Relaxed point defects in Ti4CN3 (R-3m)

Each is one defect in a periodic cell, named by the atoms that it adds and removes. Nearby atoms may have rearranged, and its site needn't be the most stable one. Unless it was free, the lattice is the bulk crystal's, which may come from another functional.

Ir in place of one Ti atom (C12IrN36Ti47), relaxed in r2SCAN:
96
Lattice="9.0236 5.2098 0 0 -10.4195 0 3.0079 -3.4732 -9.841" pbc="T T T"
C 4.514 -11.282 -9.837
C 7.523 -11.282 -9.836
C 3.02 -8.676 -9.836
C 9.017 -8.676 -9.836
C 10.527 -6.08 -9.837
C 3.013 -3.474 -9.837
C 6.018 -3.483 -9.836
C 9.022 -3.472 -9.836
C 10.533 -0.869 -9.836
Ir 6.016 -6.942 -8.752
Ti 3.012 -12.153 -8.607
Ti 4.507 -9.557 -8.61
Ti 7.527 -9.559 -8.613
Ti 2.999 -6.948 -8.607
Ti 9.036 -6.947 -8.609
Ti 4.513 -4.329 -8.604
Ti 7.527 -4.331 -8.608
Ti 10.532 -4.339 -8.624
Ti 6.019 -1.736 -8.625
Ti 9.025 -1.737 -8.617
Ti 10.529 0.87 -8.623
N 3.008 -10.415 -7.345
N 6.018 -10.409 -7.344
N 4.511 -7.815 -7.327
N 7.527 -7.817 -7.328
N 10.529 -7.815 -7.345
N 3.019 -5.214 -7.347
N 6.021 -5.204 -7.328
N 9.018 -5.213 -7.345
N 4.516 -2.604 -7.346
N 7.52 -2.604 -7.343
N 10.531 -2.604 -7.343
N 9.026 0.003 -7.342
Ti 2.97 -8.714 -6.112
Ti 6.019 -8.668 -6.115
Ti 4.524 -6.081 -6.123
Ti 7.505 -6.081 -6.122
Ti 10.523 -6.079 -6.134
Ti 3.01 -3.479 -6.137
Ti 9.027 -3.476 -6.13
Ti 6.011 -3.418 -6.111
Ti 4.516 -0.869 -6.138
Ti 7.523 -0.861 -6.134
Ti 10.541 -0.862 -6.132
Ti 9.072 1.717 -6.109
N 4.511 -9.547 -4.923
N 3.011 -6.95 -4.922
N 6.019 -6.946 -4.921
N 9.026 -6.947 -4.921
N 1.511 -4.344 -4.913
N 4.518 -4.339 -4.92
N 7.521 -4.338 -4.923
N 10.524 -4.343 -4.916
N 3.011 -1.734 -4.916
N 6.019 -1.727 -4.916
N 9.024 -1.736 -4.919
N 7.525 0.871 -4.923
Ti 3.01 -10.392 -3.709
Ti 1.503 -7.813 -3.71
Ti 4.532 -7.799 -3.717
Ti 7.512 -7.814 -3.717
Ti 2.999 -5.197 -3.714
Ti 6.032 -5.231 -3.72
Ti 9.047 -5.2 -3.718
Ti 1.504 -2.611 -3.706
Ti 4.519 -2.606 -3.706
Ti 7.515 -2.614 -3.708
Ti 6.009 -0.011 -3.72
Ti 9.013 0.001 -3.714
N 3.011 -8.665 -2.484
N 1.501 -6.069 -2.494
N 4.518 -6.07 -2.494
N 7.539 -6.085 -2.484
N 3.01 -3.472 -2.481
N 6.016 -3.479 -2.495
N 9.027 -3.471 -2.494
N 1.514 -0.865 -2.493
N 4.506 -0.866 -2.493
N 7.507 -0.876 -2.483
N 6.019 1.736 -2.497
N 9.029 1.73 -2.494
Ti 1.497 -9.556 -1.214
Ti 3.012 -6.964 -1.229
Ti 6.013 -6.948 -1.216
Ti 1.502 -4.349 -1.217
Ti 4.527 -4.347 -1.231
Ti 7.518 -4.332 -1.223
Ti 3.012 -1.723 -1.228
Ti 6.027 -1.721 -1.218
Ti 9.03 -1.737 -1.221
Ti 4.517 0.869 -1.222
Ti 7.526 0.877 -1.223
Ti 9.016 3.477 -1.224
C 3.012 -5.23 -0.016
C 1.486 -2.592 -0.018
C 4.533 -2.592 -0.017

Ir in place of one C atom (C11IrN36Ti48), relaxed in r2SCAN:
96
Lattice="9.0236 5.2098 0 0 -10.4195 0 3.0079 -3.4732 -9.841" pbc="T T T"
C 4.528 -11.263 -9.84
C 10.516 -6.053 -9.839
C 6.046 -3.474 -9.84
C 9.026 -3.472 -9.84
Ti 4.53 -9.528 -8.622
Ti 7.498 -9.546 -8.622
Ti 6.024 -6.973 -8.615
Ti 3.008 -6.938 -8.63
Ti 9.033 -6.95 -8.623
Ti 7.55 -4.337 -8.616
Ti 10.513 -4.319 -8.616
Ti 9.014 -1.755 -8.62
Ti 6.015 -1.738 -8.628
Ti 3.018 -11.978 -8.473
Ti 4.668 -4.43 -8.485
Ti 10.38 0.781 -8.48
N 3.01 -10.375 -7.317
N 6.017 -10.415 -7.334
N 4.517 -7.812 -7.339
N 7.521 -7.815 -7.339
N 10.509 -7.8 -7.316
N 3.01 -5.231 -7.315
N 6.056 -5.227 -7.32
N 9.028 -5.205 -7.345
N 4.534 -2.591 -7.318
N 7.525 -2.607 -7.337
N 10.527 -2.604 -7.336
N 8.99 -0.019 -7.319
Ti 3.004 -3.468 -6.152
Ti 3.025 -8.685 -6.138
Ti 6.027 -8.681 -6.119
Ti 4.503 -6.086 -6.109
Ti 7.524 -6.062 -6.139
Ti 10.496 -6.073 -6.112
Ti 9.023 -3.483 -6.122
Ti 6.012 -3.445 -6.109
Ti 4.534 -0.865 -6.106
Ti 7.533 -0.868 -6.139
Ti 10.547 -0.888 -6.11
Ti 9.017 1.749 -6.108
N 1.506 -9.543 -4.919
N 4.52 -9.541 -4.92
N 6.018 -6.952 -4.925
N 3.015 -6.947 -4.915
N 9.021 -6.944 -4.914
N 1.507 -4.347 -4.92
N 4.51 -4.339 -4.919
N 7.526 -4.341 -4.92
N 3.015 -1.736 -4.925
N 6.019 -1.728 -4.914
N 9.021 -1.732 -4.924
N 7.517 0.861 -4.919
Ti 3.02 -10.429 -3.731
Ti 1.49 -7.791 -3.729
Ti 4.504 -7.812 -3.701
Ti 7.504 -7.815 -3.733
Ti 3.014 -5.196 -3.718
Ti 6.023 -5.235 -3.731
Ti 9.033 -5.213 -3.687
Ti 1.54 -2.606 -3.726
Ti 4.513 -2.619 -3.7
Ti 7.534 -2.594 -3.73
Ti 6.01 0.001 -3.72
Ti 9.011 0.005 -3.701
N 3.048 -8.66 -2.521
N 1.509 -6.076 -2.503
N 4.512 -6.073 -2.503
N 7.502 -6.089 -2.521
N 3.009 -3.475 -2.494
N 5.98 -3.453 -2.52
N 9.026 -3.449 -2.525
N 1.528 -0.88 -2.523
N 4.516 -0.865 -2.5
N 7.519 -0.868 -2.5
N 6.02 1.735 -2.505
N 9.027 1.696 -2.521
Ti 1.66 -9.461 -1.363
Ti 7.366 -4.252 -1.356
Ti 9.017 3.3 -1.361
Ti 3.022 -6.925 -1.219
Ti 6.022 -6.943 -1.212
Ti 1.523 -4.361 -1.223
Ti 4.486 -4.343 -1.223
Ti 3.004 -1.731 -1.216
Ti 6.013 -1.708 -1.224
Ti 9.029 -1.744 -1.208
Ti 7.507 0.848 -1.217
Ti 4.54 0.865 -1.217
Ir 0.004 -10.414 0.001
C 0.003 -5.209 0.001
C 3.01 -5.208 0.001
C 5.991 -5.207 0
C 1.521 -2.627 0.001
C 4.514 -2.604 0.001
C 4.514 2.606 0.001
C 7.509 2.583 0.001

Ir in place of one N atom (C12IrN35Ti48), relaxed in r2SCAN:
96
Lattice="9.0236 5.2098 0 0 -10.4195 0 3.0079 -3.4732 -9.841" pbc="T T T"
C 6.017 -8.685 -9.835
C 12.027 -8.679 -9.835
C 9.027 -3.468 -9.835
Ti 3.002 -12.158 -8.632
Ti 4.499 -9.554 -8.643
Ti 7.543 -9.555 -8.638
Ti 3.007 -6.964 -8.64
Ti 9.032 -6.954 -8.642
Ti 6.021 -6.948 -8.594
Ti 4.517 -4.332 -8.64
Ti 7.511 -4.325 -8.641
Ti 10.526 -4.336 -8.61
Ti 6.008 -1.739 -8.609
Ti 9.024 -1.728 -8.631
Ti 10.521 0.862 -8.607
N 6.015 -10.477 -7.381
N 4.484 -7.83 -7.385
N 7.546 -7.83 -7.384
N 2.957 -5.18 -7.38
N 6.016 -5.179 -7.382
N 9.074 -5.184 -7.382
N 4.51 -2.609 -7.351
N 10.529 -2.599 -7.351
N 9.018 -0.002 -7.354
N 3.014 -10.422 -7.347
N 10.527 -7.808 -7.349
N 7.524 -2.61 -7.35
Ti 6.009 -8.864 -6.252
Ti 7.675 -5.985 -6.25
Ti 4.352 -5.986 -6.245
Ti 3.035 -8.67 -6.124
Ti 10.555 -6.091 -6.127
Ti 6.019 -3.507 -6.126
Ti 3.011 -3.437 -6.136
Ti 9.031 -3.446 -6.129
Ti 4.489 -0.889 -6.125
Ti 7.546 -0.886 -6.135
Ti 10.496 -0.881 -6.137
Ti 8.996 1.756 -6.134
N 1.504 -9.551 -4.92
N 4.492 -9.589 -4.92
N 2.965 -6.945 -4.921
Ir 6.016 -6.946 -4.92
N 9.067 -6.948 -4.919
N 1.504 -4.341 -4.92
N 4.488 -4.305 -4.92
N 7.54 -4.304 -4.921
N 3.007 -1.738 -4.92
N 6.016 -1.737 -4.92
N 9.025 -1.736 -4.921
N 7.543 0.832 -4.921
Ti 3 -10.446 -3.712
Ti 1.476 -7.801 -3.714
Ti 3.035 -5.229 -3.707
Ti 8.997 -5.223 -3.717
Ti 1.535 -2.592 -3.704
Ti 4.485 -2.587 -3.706
Ti 7.543 -2.584 -3.716
Ti 6.013 0.034 -3.715
Ti 9.021 -0.037 -3.705
Ti 4.356 -7.908 -3.591
Ti 6.023 -5.029 -3.589
Ti 7.679 2.513 -3.596
N 2.957 -8.709 -2.459
N 1.504 -6.085 -2.492
N 4.486 -6.063 -2.457
N 7.547 -6.063 -2.456
N 3.013 -3.471 -2.487
N 9.017 -3.471 -2.494
N 6.017 -3.416 -2.46
N 1.503 -0.875 -2.49
N 4.507 -0.864 -2.491
N 7.522 -0.864 -2.49
N 6.016 1.706 -2.459
N 9.074 1.707 -2.461
Ti 1.505 -9.557 -1.231
Ti 2.999 -6.939 -1.199
Ti 6.011 -6.944 -1.247
Ti 1.51 -4.335 -1.234
Ti 4.488 -4.338 -1.203
Ti 7.533 -4.339 -1.198
Ti 3.008 -1.745 -1.21
Ti 6.024 -1.734 -1.232
Ti 9.029 -1.735 -1.209
Ti 4.52 0.852 -1.2
Ti 7.515 0.859 -1.2
Ti 9.024 3.491 -1.201
C 1.497 -7.82 0.001
C 0.004 -5.214 -0.006
C 6.015 -5.208 -0.006
C 1.508 -2.604 0
C 4.511 -2.599 0
C 7.527 -2.599 -0.001
C 3.004 -0.005 -0.006
C 4.513 2.599 0
C 7.516 2.604 0
